Relaxed structures from a DFT study of Mg on Ga's site at the Ga core of the Lomer edge dislocation in GaAs (F-43m)

They can include metastable forms and reference structures, such as a clean host or a free molecule. Learned potentials proposed many of the starting structures, and made any amorphous part.

The defect in the dipole's cell (As280Ga279Mg, charge +1), relaxed in r2SCAN:
560
Lattice="19.9079 -20.1493 -2.0116 19.9108 20.1493 1.9971 0 0 16.0337" pbc="T T T"
Ga 19.938 -18.003 -0.011
As 22.026 -16.577 -0.016
As 18.061 -16.51 -0.011
Ga 20.445 -12.252 -0.014
Ga 24.436 -12.296 -0.016
Ga 16.55 -12.136 -0.008
Ga 12.632 -11.97 -0.003
As 26.518 -10.9 -0.014
As 18.536 -10.751 -0.011
As 22.458 -10.817 -0.015
As 10.615 -10.664 0
As 14.638 -10.67 -0.007
Ga 8.623 -6.666 0.006
Ga 12.609 -6.664 -0.003
Ga 16.508 -6.554 -0.009
Ga 20.377 -6.475 -0.011
Ga 24.384 -6.474 -0.012
Ga 28.47 -6.387 -0.012
Ga 32.579 -6.384 -0.012
As 10.612 -5.36 0.003
As 6.716 -5.217 0.005
As 14.509 -5.21 -0.004
As 18.365 -5.031 -0.008
As 22.326 -5.027 -0.009
As 26.36 -4.978 -0.011
As 34.686 -4.976 -0.012
As 30.523 -4.859 -0.012
Ga 9.367 -1.237 -0.021
Ga 11.813 -1.217 0
Ga 5.535 -0.837 -0.03
Ga 15.677 -0.809 -0.006
Ga 1.529 -0.739 -0.002
Ga 19.698 -0.739 -0.007
Ga 23.734 -0.698 -0.008
Ga 37.312 -0.697 -0.015
Ga 27.822 -0.621 -0.009
Ga 33.225 -0.621 -0.013
As 19.54 -19.405 1.994
Ga 18.29 -15.095 1.993
Ga 22.26 -15.149 1.985
As 20.328 -13.676 1.99
As 24.345 -13.743 1.992
As 16.475 -13.512 1.996
Ga 18.54 -9.357 1.993
Ga 22.462 -9.371 1.99
Ga 26.505 -9.407 1.989
Ga 10.615 -9.322 2.004
Ga 14.636 -9.324 1.997
As 8.602 -8.009 2.008
As 12.625 -8.008 1.999
As 16.585 -7.924 1.995
As 20.479 -7.898 1.993
As 24.471 -7.935 1.991
As 28.513 -7.884 1.991
Ga 10.622 -4.023 2.006
Ga 6.832 -3.846 2.008
Ga 14.388 -3.843 1.996
Ga 18.166 -3.617 1.996
Ga 22.137 -3.596 1.995
Ga 26.225 -3.523 1.993
Ga 34.822 -3.521 1.992
Ga 30.523 -3.365 1.992
As 8.788 -2.51 1.996
As 12.433 -2.497 2.004
As 5.098 -2.205 2.001
As 16.118 -2.202 1.999
As 20.056 -2.144 1.998
As 24.065 -2.116 1.996
As 36.981 -2.116 1.99
As 28.225 -2.023 1.995
As 32.821 -2.023 1.992
Mg 8.381 1.937 1.987
Ga 13.102 1.959 2.001
Ga 4.062 2.113 1.997
Ga 17.208 2.104 2
Ga 21.206 2.147 1.999
Ga 25.136 2.208 1.998
Ga 35.915 2.208 1.989
Ga 28.794 2.685 1.995
Ga 32.258 2.686 1.994
As 10.814 3.16 1.997
As 6.218 3.434 1.985
As 15.051 3.475 2.002
As 19.123 3.587 2.001
As 23.08 3.641 2
As 26.774 3.939 1.998
As 34.278 3.94 1.992
As 30.526 4.284 1.995
Ga 8.609 7.693 1.997
Ga 12.645 7.722 1.999
Ga 16.712 7.864 2.001
Ga 20.701 7.9 2.001
Ga 24.593 8.013 2.001
Ga 28.509 8.178 1.999
As 10.619 9.233 1.998
As 14.637 9.269 2
As 18.688 9.336 2.001
As 22.608 9.4 2.001
As 26.502 9.478 2.002
Ga 24.628 13.593 2.002
Ga 16.757 13.681 2
Ga 20.759 13.673 2
As 18.813 15.124 1.998
As 22.768 15.113 1.999
Ga 19.944 -18.005 3.996
As 22.037 -16.572 3.991
As 18.067 -16.509 3.997
Ga 20.445 -12.252 3.994
Ga 24.435 -12.29 3.992
Ga 16.55 -12.136 4
Ga 12.632 -11.97 4.005
As 26.518 -10.898 3.992
As 18.536 -10.751 3.997
As 22.456 -10.815 3.995
As 10.615 -10.664 4.008
As 14.639 -10.669 4.001
Ga 8.624 -6.666 4.013
Ga 12.61 -6.665 4.002
Ga 16.508 -6.554 3.997
Ga 20.377 -6.474 3.997
Ga 24.384 -6.474 3.996
Ga 28.47 -6.386 3.995
Ga 32.578 -6.384 3.997
As 10.614 -5.361 4.004
As 6.716 -5.218 4.007
As 14.51 -5.211 3.999
As 18.365 -5.031 3.999
As 22.327 -5.027 3.999
As 26.36 -4.978 3.997
As 34.686 -4.976 3.996
As 30.523 -4.858 3.997
Ga 9.361 -1.235 4.029
Ga 11.808 -1.216 4.003
Ga 5.542 -0.833 4.032
Ga 15.676 -0.809 4.003
Ga 1.532 -0.738 4.005
Ga 19.699 -0.739 4.003
Ga 23.734 -0.698 4.001
Ga 37.312 -0.697 3.994
Ga 27.822 -0.62 3.999
Ga 33.225 -0.62 3.996
As 7.669 0.485 4.004
As 13.488 0.534 3.998
As 3.66 0.687 3.994
As 17.565 0.696 4.004
As 21.595 0.747 4.003
As 25.628 0.82 4.002
As 35.42 0.821 3.993
As 29.283 1.347 3.999
As 31.769 1.35 3.998
Ga 10.688 4.642 3.999
Ga 6.388 4.88 3.964
Ga 14.849 4.912 4.008
Ga 18.892 5.008 4.005
Ga 22.855 5.056 4.005
Ga 26.681 5.311 4.002
Ga 34.372 5.311 3.996
Ga 30.527 5.583 4
As 8.593 6.179 3.992
As 12.685 6.236 4.016
As 16.808 6.414 4.009
As 20.82 6.48 4.006
As 24.668 6.637 4.005
As 28.518 6.845 4.003
As 32.535 6.846 3.998
Ga 10.619 10.737 4.002
Ga 14.642 10.756 4.005
Ga 18.68 10.781 4.005
Ga 22.602 10.793 4.005
Ga 26.506 10.824 4.006
As 16.675 12.222 4.005
As 24.556 12.223 4.005
As 12.628 12.269 4.004
As 20.661 12.25 4.004
Ga 22.972 16.529 4.002
Ga 19.002 16.556 4.002
As 21.08 18.004 3.999
As 19.544 -19.403 6.002
Ga 18.291 -15.095 6.001
Ga 22.261 -15.149 5.996
As 20.329 -13.675 5.998
As 24.349 -13.75 5.993
As 16.476 -13.512 6.004
Ga 18.539 -9.357 6.001
Ga 22.461 -9.37 5.999
Ga 26.506 -9.407 5.997
Ga 10.616 -9.321 6.012
Ga 14.636 -9.324 6.005
As 8.602 -8.009 6.015
As 12.626 -8.007 6.006
As 16.585 -7.924 6.002
As 20.478 -7.898 6.001
As 24.471 -7.935 6
As 28.513 -7.883 6
Ga 10.636 -4.041 6.016
Ga 6.832 -3.863 6.018
Ga 14.395 -3.849 6.002
Ga 18.17 -3.619 6.003
Ga 22.139 -3.596 6.003
Ga 26.225 -3.523 6.002
Ga 34.822 -3.521 6
Ga 30.523 -3.365 6.001
As 8.798 -2.545 6.014
As 12.442 -2.505 6.003
As 5.091 -2.231 6.018
As 16.123 -2.205 6.004
As 20.059 -2.145 6.006
As 24.065 -2.116 6.005
As 36.981 -2.116 5.998
As 28.225 -2.023 6.003
As 32.821 -2.022 6
Ga 8.136 1.833 5.994
Ga 13.035 1.914 6.003
Ga 4.051 2.088 5.998
Ga 17.181 2.099 6.007
Ga 21.195 2.147 6.007
Ga 25.132 2.208 6.007
Ga 35.918 2.208 5.997
Ga 28.793 2.685 6.004
Ga 32.259 2.687 6.002
As 10.615 3.087 5.993
As 6.233 3.449 5.991
As 14.994 3.46 6.01
As 19.102 3.584 6.009
As 23.072 3.64 6.009
As 26.771 3.938 6.006
As 34.28 3.94 6.001
As 30.525 4.284 6.004
Ga 8.606 7.693 5.992
Ga 12.647 7.727 6.015
Ga 16.711 7.866 6.012
Ga 20.7 7.901 6.01
Ga 24.593 8.013 6.009
Ga 28.509 8.178 6.007
As 10.617 9.232 6.006
As 14.638 9.272 6.014
As 18.688 9.337 6.011
As 22.608 9.401 6.009
As 26.502 9.479 6.01
Ga 24.629 13.593 6.009
Ga 16.758 13.681 6.009
Ga 20.759 13.673 6.007
As 18.813 15.125 6.006
As 22.769 15.113 6.004
Ga 19.946 -18.005 8.006
As 22.041 -16.571 8.001
As 18.069 -16.509 8.006
Ga 20.446 -12.252 8.003
Ga 24.437 -12.295 8
Ga 16.55 -12.136 8.008
Ga 12.632 -11.97 8.014
As 26.515 -10.896 8.002
As 18.536 -10.75 8.005
As 22.459 -10.818 8.001
As 10.614 -10.664 8.016
As 14.639 -10.669 8.009
Ga 8.627 -6.67 8.022
Ga 12.616 -6.671 8.014
Ga 16.511 -6.556 8.006
Ga 20.378 -6.474 8.005
Ga 24.386 -6.475 8.005
Ga 28.469 -6.386 8.004
Ga 32.577 -6.384 8.005
As 10.62 -5.369 8.018
As 6.716 -5.226 8.019
As 14.513 -5.214 8.007
As 18.367 -5.031 8.007
As 22.328 -5.028 8.007
As 26.361 -4.978 8.006
As 34.686 -4.976 8.004
As 30.523 -4.858 8.005
Ga 9.398 -1.251 8.011
Ga 11.835 -1.238 8.011
Ga 5.536 -0.835 8.015
Ga 15.682 -0.817 8.01
Ga 1.529 -0.744 8.013
Ga 19.698 -0.74 8.01
Ga 23.733 -0.698 8.009
Ga 37.314 -0.698 8.002
Ga 27.821 -0.62 8.008
Ga 33.226 -0.62 8.004
As 7.732 0.503 8.022
As 13.486 0.527 8.01
As 3.664 0.689 8.008
As 17.562 0.697 8.012
As 21.592 0.748 8.011
As 25.626 0.821 8.011
As 35.422 0.822 8.002
As 29.283 1.347 8.008
As 31.77 1.35 8.007
Ga 10.618 4.614 7.997
Ga 6.407 4.891 7.997
Ga 14.827 4.905 8.012
Ga 18.883 5.007 8.013
Ga 22.85 5.056 8.013
Ga 26.68 5.311 8.01
Ga 34.372 5.312 8.005
Ga 30.526 5.583 8.008
As 8.584 6.196 8.005
As 12.651 6.206 8.01
As 16.793 6.407 8.014
As 20.814 6.477 8.014
As 24.665 6.636 8.013
As 28.517 6.844 8.011
As 32.535 6.846 8.006
Ga 10.616 10.736 8.01
Ga 14.642 10.757 8.016
Ga 18.68 10.781 8.014
Ga 22.601 10.793 8.014
Ga 26.506 10.824 8.015
As 16.674 12.223 8.014
As 24.556 12.223 8.012
As 12.627 12.269 8.012
As 20.661 12.25 8.012
Ga 22.96 16.515 8.016
Ga 19.001 16.556 8.01
As 21.08 18.003 8.006
As 19.543 -19.403 10.011
Ga 18.291 -15.094 10.011
Ga 22.26 -15.148 10.008
As 20.329 -13.675 10.007
As 24.349 -13.748 10.003
As 16.475 -13.512 10.013
Ga 18.54 -9.357 10.009
Ga 22.461 -9.369 10.005
Ga 26.506 -9.407 10.009
Ga 10.617 -9.323 10.022
Ga 14.639 -9.326 10.015
As 8.603 -8.011 10.025
As 12.628 -8.012 10.017
As 16.585 -7.924 10.011
As 20.478 -7.897 10.008
As 24.471 -7.935 10.009
As 28.512 -7.883 10.008
Ga 10.63 -4.036 10.021
Ga 6.836 -3.863 10.025
Ga 14.401 -3.856 10.012
Ga 18.171 -3.621 10.012
Ga 22.139 -3.597 10.012
Ga 26.225 -3.523 10.01
Ga 34.822 -3.521 10.008
Ga 30.523 -3.365 10.009
As 8.794 -2.529 10.009
As 12.446 -2.514 10.019
As 5.101 -2.224 10.016
As 16.123 -2.207 10.015
As 20.058 -2.145 10.014
As 24.065 -2.116 10.013
As 36.981 -2.116 10.007
As 28.224 -2.023 10.011
As 32.821 -2.022 10.009
Ga 8.187 1.896 10.008
Ga 13.044 1.903 10.017
Ga 4.053 2.088 10.014
Ga 17.178 2.099 10.016
Ga 21.193 2.147 10.015
Ga 25.131 2.208 10.015
Ga 35.919 2.208 10.006
Ga 28.793 2.685 10.012
Ga 32.259 2.687 10.011
As 10.616 3.096 10.014
As 6.24 3.453 10.007
As 14.99 3.461 10.018
As 19.099 3.584 10.017
As 23.07 3.64 10.017
As 26.771 3.938 10.014
As 34.281 3.94 10.009
As 30.525 4.284 10.012
Ga 8.603 7.7 10.013
Ga 12.632 7.708 10.016
Ga 16.704 7.861 10.017
Ga 20.697 7.9 10.018
Ga 24.591 8.012 10.017
Ga 28.509 8.178 10.015
As 10.615 9.232 10.015
As 14.627 9.262 10.016
As 18.683 9.333 10.017
As 22.606 9.399 10.017
As 26.501 9.478 10.018
Ga 24.628 13.587 10.02
Ga 16.758 13.683 10.016
Ga 20.755 13.669 10.018
As 18.813 15.125 10.014
As 22.766 15.105 10.017
Ga 19.943 -18.005 12.016
As 22.037 -16.571 12.011
As 18.067 -16.509 12.014
Ga 20.445 -12.251 12.012
Ga 24.433 -12.288 12.007
Ga 16.55 -12.136 12.017
Ga 12.632 -11.97 12.022
As 26.518 -10.898 12.012
As 22.455 -10.814 12.007
As 10.615 -10.664 12.026
As 14.639 -10.67 12.019
As 18.535 -10.75 12.014
Ga 8.627 -6.67 12.032
Ga 12.615 -6.669 12.021
Ga 16.511 -6.556 12.016
Ga 20.379 -6.475 12.014
Ga 24.385 -6.475 12.013
Ga 28.47 -6.387 12.013
Ga 32.578 -6.384 12.012
As 10.617 -5.367 12.023
As 6.716 -5.225 12.026
As 14.513 -5.214 12.02
As 18.367 -5.032 12.017
As 22.327 -5.028 12.016
As 26.361 -4.978 12.014
As 34.686 -4.977 12.012
As 30.523 -4.859 12.013
Ga 9.4 -1.25 12.016
Ga 11.837 -1.238 12.022
Ga 5.534 -0.835 12.017
Ga 15.683 -0.817 12.02
Ga 1.528 -0.745 12.024
Ga 19.698 -0.74 12.019
Ga 23.733 -0.698 12.018
Ga 37.313 -0.698 12.011
Ga 27.821 -0.62 12.016
Ga 33.225 -0.62 12.013
As 7.73 0.502 11.987
As 13.487 0.528 12.027
As 3.662 0.69 12.02
As 17.562 0.697 12.021
As 21.592 0.748 12.019
As 25.626 0.821 12.019
As 35.422 0.822 12.01
As 29.283 1.347 12.016
As 31.769 1.35 12.015
Ga 10.618 4.615 12.03
Ga 6.405 4.893 12.02
Ga 14.827 4.905 12.023
Ga 18.882 5.008 12.022
Ga 22.85 5.056 12.021
Ga 26.68 5.311 12.019
Ga 34.372 5.312 12.013
Ga 30.526 5.583 12.016
As 8.583 6.197 12.021
As 12.65 6.207 12.022
As 16.793 6.407 12.022
As 20.813 6.478 12.022
As 24.665 6.636 12.021
As 28.516 6.845 12.019
As 32.535 6.846 12.015
Ga 10.615 10.736 12.02
Ga 14.641 10.756 12.017
Ga 18.677 10.778 12.02
Ga 22.599 10.79 12.022
Ga 26.506 10.822 12.024
As 16.673 12.222 12.018
As 20.658 12.246 12.02
As 24.555 12.219 12.022
As 12.626 12.268 12.019
Ga 22.962 16.517 12.018
Ga 19 16.554 12.019
As 21.08 18.002 12.016
As 19.538 -19.404 14.019
Ga 18.29 -15.095 14.019
Ga 22.259 -15.148 14.018
As 20.327 -13.675 14.015
As 24.342 -13.739 14.003
As 16.475 -13.512 14.021
Ga 18.539 -9.357 14.019
Ga 22.462 -9.371 14.015
Ga 26.505 -9.407 14.018
Ga 10.615 -9.322 14.03
Ga 14.636 -9.323 14.023
As 8.602 -8.01 14.035
As 12.625 -8.007 14.027
As 16.584 -7.924 14.021
As 20.479 -7.898 14.018
As 24.47 -7.935 14.017
As 28.513 -7.884 14.017
Ga 10.638 -4.039 14.03
Ga 6.832 -3.861 14.034
Ga 14.397 -3.849 14.023
Ga 18.17 -3.62 14.021
Ga 22.139 -3.596 14.02
Ga 26.225 -3.523 14.019
Ga 34.821 -3.522 14.017
Ga 30.523 -3.365 14.018
As 8.797 -2.539 14.006
As 12.443 -2.503 14.036
As 5.088 -2.232 14.013
As 16.123 -2.205 14.026
As 20.058 -2.144 14.023
As 24.065 -2.116 14.021
As 36.98 -2.116 14.015
As 28.225 -2.023 14.02
As 32.821 -2.023 14.017
Ga 8.136 1.839 14.019
Ga 13.035 1.914 14.031
Ga 4.05 2.088 14.03
Ga 17.181 2.099 14.025
Ga 21.195 2.147 14.024
Ga 25.132 2.208 14.023
Ga 35.918 2.208 14.014
Ga 28.793 2.685 14.021
Ga 32.259 2.687 14.019
As 10.615 3.088 14.034
As 6.232 3.452 14.022
As 14.994 3.46 14.027
As 19.102 3.584 14.026
As 23.072 3.64 14.025
As 26.771 3.938 14.023
As 34.28 3.94 14.017
As 30.525 4.284 14.02
Ga 8.605 7.693 14.035
Ga 12.647 7.727 14.016
Ga 16.711 7.865 14.023
Ga 20.699 7.9 14.026
Ga 24.593 8.012 14.026
Ga 28.509 8.178 14.024
As 10.617 9.232 14.024
As 14.637 9.272 14.019
As 18.687 9.336 14.025
As 22.608 9.4 14.026
As 26.502 9.478 14.027
Ga 24.627 13.588 14.027
Ga 16.756 13.68 14.024
Ga 20.754 13.668 14.023
As 18.811 15.123 14.023
As 22.764 15.104 14.019
As 7.667 0.478 15.991
As 13.488 0.536 16.039
As 3.657 0.688 16.032
As 17.565 0.697 16.029
As 21.595 0.747 16.027
As 25.628 0.82 16.027
As 35.419 0.821 16.018
As 29.283 1.347 16.024
As 31.769 1.35 16.023
Ga 10.687 4.643 16.031
Ga 14.848 4.912 16.027
Ga 18.892 5.008 16.03
Ga 22.855 5.055 16.03
Ga 26.681 5.31 16.027
Ga 34.372 5.312 16.022
Ga 30.526 5.583 16.025
As 8.592 6.18 16.033
As 12.685 6.236 16.015
As 16.808 6.414 16.028
As 20.82 6.479 16.03
As 24.668 6.637 16.029
As 28.518 6.845 16.028
As 32.535 6.846 16.023
Ga 10.618 10.737 16.029
Ga 14.642 10.756 16.028
Ga 18.68 10.78 16.03
Ga 22.601 10.792 16.031
Ga 26.506 10.823 16.032
As 16.674 12.222 16.029
As 20.661 12.25 16.029
As 24.556 12.222 16.031
As 12.628 12.269 16.028
Ga 22.957 16.514 16.021
Ga 18.999 16.554 16.027
As 21.077 18.002 16.026
Ga 6.384 4.886 16.053
